Relaxed structures from a DFT study of P on Si's site next to interstitial C in SiC (P63mc); 4H polytype, on the hexagonal site of Si

They can include metastable forms, forms that only their symmetry keeps from distorting, and reference structures, such as a clean host or a free molecule. Many lattices were held, and may come from another functional. Learned potentials proposed many of the starting structures, and made any amorphous part.

A supercell with the defect (81 C, 1 P and 79 Si atoms, charge +1, net moment 2 μB), relaxed in HSE06:
161
Lattice="-6.1558 10.6622 0 7.6948 -2.6655 -10.0772 -12.3116 -5.3311 0" pbc="T T T"
Si 0.015 -5.335 -10.074
Si -3.077 -0.035 -10.075
Si 0.028 -0.041 -10.069
Si -7.703 2.654 -10.071
Si 1.539 2.661 -10.067
Si -0.013 5.334 -10.072
Si 3.066 5.325 -10.074
Si -4.754 2.479 -9.937
Si -1.408 2.489 -9.933
C -6.155 -5.331 -8.196
C -3.077 -5.334 -8.196
C -7.702 -2.67 -8.193
C -4.618 -2.663 -8.197
C -1.532 -2.668 -8.195
C 1.544 -2.67 -8.188
C 4.619 -2.662 -8.191
C -9.242 -0.004 -8.183
C -6.178 -0.01 -8.187
C -3.073 -0.003 -8.191
C 0.015 -0.013 -8.174
C 3.08 -0.002 -8.184
C -10.778 2.662 -8.194
C -7.706 2.659 -8.18
C 1.542 2.659 -8.175
C -6.153 5.327 -8.19
C -3.076 5.306 -8.242
C -0.004 5.329 -8.187
C -4.667 2.618 -8.091
C -1.489 2.621 -8.087
Si -4.618 -6.223 -7.577
Si -6.162 -3.554 -7.581
Si -3.073 -3.554 -7.583
Si 0.003 -3.557 -7.561
Si -7.708 -0.9 -7.555
Si -4.625 -0.878 -7.581
Si -1.533 -0.895 -7.556
Si 4.617 -0.887 -7.562
Si -9.246 1.773 -7.555
Si 3.081 1.772 -7.553
Si -7.697 4.439 -7.564
Si -4.625 4.428 -7.565
Si -1.532 4.428 -7.563
Si 1.535 4.437 -7.552
Si -3.075 7.101 -7.567
Si -0.003 7.107 -7.56
Si 1.549 -0.898 -7.546
Si 0.037 1.749 -7.497
Si -6.201 1.751 -7.505
Si -3.079 1.758 -7.524
C -7.693 -6.218 -5.663
C -9.232 -3.556 -5.657
C -6.159 -3.546 -5.689
C -3.077 -3.545 -5.691
C -10.779 -0.891 -5.657
C -7.702 -0.891 -5.658
C -4.622 -0.85 -5.698
C -1.538 -0.886 -5.659
C 1.547 -0.893 -5.652
C -12.314 1.778 -5.663
C -9.244 1.778 -5.658
C -10.775 4.441 -5.681
C -7.7 4.447 -5.664
C -4.62 4.447 -5.666
C -1.546 4.444 -5.666
C -6.157 7.11 -5.665
C -3.077 7.103 -5.672
C -6.183 1.778 -5.63
C -3.08 1.781 -5.643
C 0.016 1.765 -5.622
Si -6.153 -5.326 -5.089
Si -4.618 -2.62 -5.149
Si -9.239 5.339 -5.091
Si -9.228 -5.329 -5.033
Si -10.764 -2.665 -5.023
Si -7.696 -2.665 -5.044
Si -1.537 -2.663 -5.048
Si -9.24 0 -5.037
Si -6.167 0.007 -5.041
Si -3.077 0.01 -5.045
Si 0.008 -0.008 -5.023
Si -10.778 2.666 -5.042
Si -7.712 2.672 -5.03
Si -4.626 2.67 -5.037
Si -1.534 2.668 -5.035
Si -6.16 5.337 -5.041
Si -3.081 5.33 -5.04
Si -0.005 5.332 -5.041
Si -4.614 7.994 -5.041
Si -1.539 7.996 -5.045
C -4.616 -2.612 -3.286
C -12.316 0.004 -3.151
C -6.156 0.018 -3.158
C -3.08 0.016 -3.16
C -13.844 2.683 -3.154
C -3.087 5.339 -3.152
C -12.253 5.375 -3.171
C -9.295 5.378 -3.172
C -4.616 7.997 -3.15
C -9.208 -5.328 -3.141
C -10.765 -2.663 -3.139
C -7.689 -2.664 -3.146
C -9.233 0.003 -3.147
C 0.008 -0.003 -3.138
C -10.776 2.671 -3.143
C -7.713 2.694 -3.146
C -4.624 2.68 -3.149
C -1.538 2.674 -3.149
C -6.184 5.339 -3.146
C -7.698 8 -3.149
P -10.774 6.346 -2.755
Si -10.76 -4.441 -2.515
Si -7.675 -4.429 -2.502
Si -12.309 -1.773 -2.519
Si -9.231 -1.774 -2.514
Si -6.171 -1.747 -2.539
Si -3.059 -1.745 -2.542
Si -13.854 0.892 -2.522
Si -10.775 0.885 -2.518
Si -7.7 0.904 -2.521
Si -4.617 0.906 -2.522
Si -1.531 0.9 -2.522
Si -15.388 3.555 -2.517
Si -12.3 3.553 -2.507
Si -9.254 3.561 -2.503
Si -6.163 3.564 -2.514
Si -3.079 3.561 -2.52
Si -7.716 6.236 -2.503
Si -4.628 6.223 -2.518
Si -6.151 8.885 -2.515
C -10.769 6.719 -1.094
C -10.766 -4.449 -0.622
C -12.303 -1.777 -0.626
C -9.221 -1.792 -0.622
C -6.187 -1.704 -0.644
C -3.036 -1.691 -0.643
C -13.87 0.855 -0.628
C -10.77 0.867 -0.625
C -7.693 0.883 -0.628
C -4.614 0.905 -0.625
C -1.519 0.914 -0.629
C -15.4 3.544 -0.622
C -12.359 3.455 -0.618
C -9.196 3.469 -0.616
C -3.079 3.55 -0.626
C -6.155 3.554 -0.618
C -13.821 6.195 -0.601
C -7.728 6.203 -0.601
C -4.628 6.217 -0.622
C -6.164 8.876 -0.622
C -10.776 5.663 -0.238
Si -13.843 -2.654 -0.008
Si -10.768 -2.671 -0.007
Si -12.315 -0.009 -0.009
Si -9.227 -0.012 -0.006
Si -6.165 0.037 -0.001
Si -0.001 -0.004 -0.005
Si -3.054 0.055 -0.003
Si -13.895 2.608 0.001
Si -4.614 2.672 0.001
Si -3.093 5.316 -0.005
Si -10.767 8.211 -0.046

A supercell with the defect (81 C, 1 P and 79 Si atoms, charge +1), relaxed in HSE06:
161
Lattice="-6.1558 10.6622 0 7.6948 -2.6655 -10.0772 -12.3116 -5.3311 0" pbc="T T T"
Si 0.016 -5.335 -10.075
Si -3.076 -0.036 -10.076
Si 0.028 -0.042 -10.069
Si -7.703 2.653 -10.071
Si 1.539 2.661 -10.067
Si -0.013 5.334 -10.072
Si 3.066 5.325 -10.074
Si -4.754 2.478 -9.936
Si -1.407 2.485 -9.934
C -6.155 -5.331 -8.196
C -3.077 -5.334 -8.196
C -7.702 -2.671 -8.194
C -4.618 -2.663 -8.197
C -1.531 -2.668 -8.195
C 1.544 -2.67 -8.189
C 4.619 -2.662 -8.191
C -9.241 -0.004 -8.183
C -6.178 -0.011 -8.187
C -3.073 -0.003 -8.191
C 0.015 -0.013 -8.174
C 3.08 -0.002 -8.185
C -10.777 2.662 -8.194
C -7.706 2.659 -8.18
C 1.542 2.659 -8.175
C -6.152 5.326 -8.191
C -3.076 5.306 -8.243
C -0.004 5.329 -8.188
C -4.668 2.617 -8.091
C -1.49 2.621 -8.088
Si -4.618 -6.223 -7.577
Si -6.162 -3.554 -7.581
Si -3.073 -3.554 -7.584
Si 0.003 -3.558 -7.561
Si -7.708 -0.9 -7.554
Si -4.625 -0.878 -7.581
Si -1.532 -0.895 -7.556
Si 4.617 -0.887 -7.562
Si -9.246 1.773 -7.556
Si 3.081 1.772 -7.553
Si -7.697 4.439 -7.564
Si -4.625 4.427 -7.566
Si -1.532 4.428 -7.563
Si 1.535 4.437 -7.552
Si -3.075 7.1 -7.568
Si -0.002 7.107 -7.56
Si 1.549 -0.899 -7.547
Si 0.038 1.748 -7.498
Si -6.2 1.751 -7.506
Si -3.079 1.758 -7.525
C -7.693 -6.218 -5.662
C -9.232 -3.556 -5.657
C -6.16 -3.546 -5.689
C -3.077 -3.545 -5.691
C -10.779 -0.892 -5.657
C -7.702 -0.891 -5.658
C -4.622 -0.85 -5.699
C -1.538 -0.886 -5.659
C 1.546 -0.893 -5.652
C -12.314 1.778 -5.664
C -9.244 1.778 -5.658
C -10.775 4.441 -5.681
C -7.7 4.447 -5.664
C -4.62 4.446 -5.667
C -1.546 4.444 -5.667
C -6.157 7.109 -5.665
C -3.077 7.102 -5.672
C -6.183 1.778 -5.631
C -3.08 1.78 -5.644
C 0.016 1.765 -5.622
Si -6.153 -5.325 -5.089
Si -4.618 -2.62 -5.15
Si -9.239 5.339 -5.091
Si -9.228 -5.329 -5.033
Si -10.764 -2.665 -5.023
Si -7.697 -2.665 -5.044
Si -1.537 -2.663 -5.048
Si -9.24 0 -5.037
Si -6.167 0.008 -5.041
Si -3.077 0.01 -5.046
Si 0.008 -0.008 -5.023
Si -10.778 2.666 -5.042
Si -7.712 2.672 -5.03
Si -4.626 2.67 -5.037
Si -1.534 2.668 -5.035
Si -6.16 5.336 -5.041
Si -3.081 5.33 -5.041
Si -0.005 5.332 -5.041
Si -4.614 7.993 -5.041
Si -1.539 7.996 -5.045
C -4.617 -2.611 -3.286
C -12.316 0.004 -3.151
C -6.156 0.019 -3.158
C -3.08 0.017 -3.16
C -13.845 2.683 -3.155
C -3.088 5.339 -3.152
C -12.252 5.376 -3.17
C -9.294 5.378 -3.172
C -4.617 7.997 -3.151
C -9.208 -5.328 -3.141
C -10.765 -2.663 -3.139
C -7.69 -2.663 -3.147
C -9.234 0.004 -3.147
C 0.008 -0.003 -3.139
C -10.776 2.671 -3.143
C -7.713 2.694 -3.146
C -4.625 2.68 -3.149
C -1.538 2.674 -3.149
C -6.184 5.339 -3.146
C -7.698 8 -3.15
P -10.771 6.347 -2.755
Si -10.761 -4.441 -2.515
Si -7.675 -4.429 -2.502
Si -12.309 -1.773 -2.519
Si -9.231 -1.773 -2.514
Si -6.171 -1.746 -2.539
Si -3.059 -1.744 -2.542
Si -13.855 0.891 -2.522
Si -10.774 0.885 -2.518
Si -7.701 0.905 -2.521
Si -4.617 0.906 -2.522
Si -1.531 0.901 -2.523
Si -15.389 3.554 -2.518
Si -12.301 3.552 -2.506
Si -9.254 3.561 -2.502
Si -6.163 3.564 -2.515
Si -3.08 3.561 -2.521
Si -7.716 6.237 -2.503
Si -4.628 6.223 -2.518
Si -6.151 8.886 -2.515
C -10.767 6.721 -1.091
C -10.766 -4.45 -0.622
C -12.302 -1.777 -0.626
C -9.221 -1.792 -0.622
C -6.188 -1.702 -0.644
C -3.035 -1.69 -0.644
C -13.87 0.853 -0.628
C -10.77 0.866 -0.625
C -7.692 0.883 -0.628
C -4.614 0.905 -0.625
C -1.519 0.915 -0.629
C -15.4 3.544 -0.622
C -12.359 3.453 -0.618
C -9.194 3.466 -0.616
C -3.079 3.55 -0.626
C -6.155 3.554 -0.618
C -13.82 6.195 -0.602
C -7.728 6.203 -0.602
C -4.628 6.217 -0.622
C -6.164 8.876 -0.622
C -10.775 5.655 -0.245
Si -13.842 -2.654 -0.008
Si -10.768 -2.671 -0.007
Si -12.315 -0.009 -0.009
Si -9.226 -0.012 -0.006
Si -6.165 0.038 -0.001
Si 0 -0.003 -0.005
Si -3.054 0.056 -0.003
Si -13.896 2.607 0.001
Si -4.615 2.672 0.001
Si -3.094 5.315 -0.005
Si -10.769 8.215 -0.048
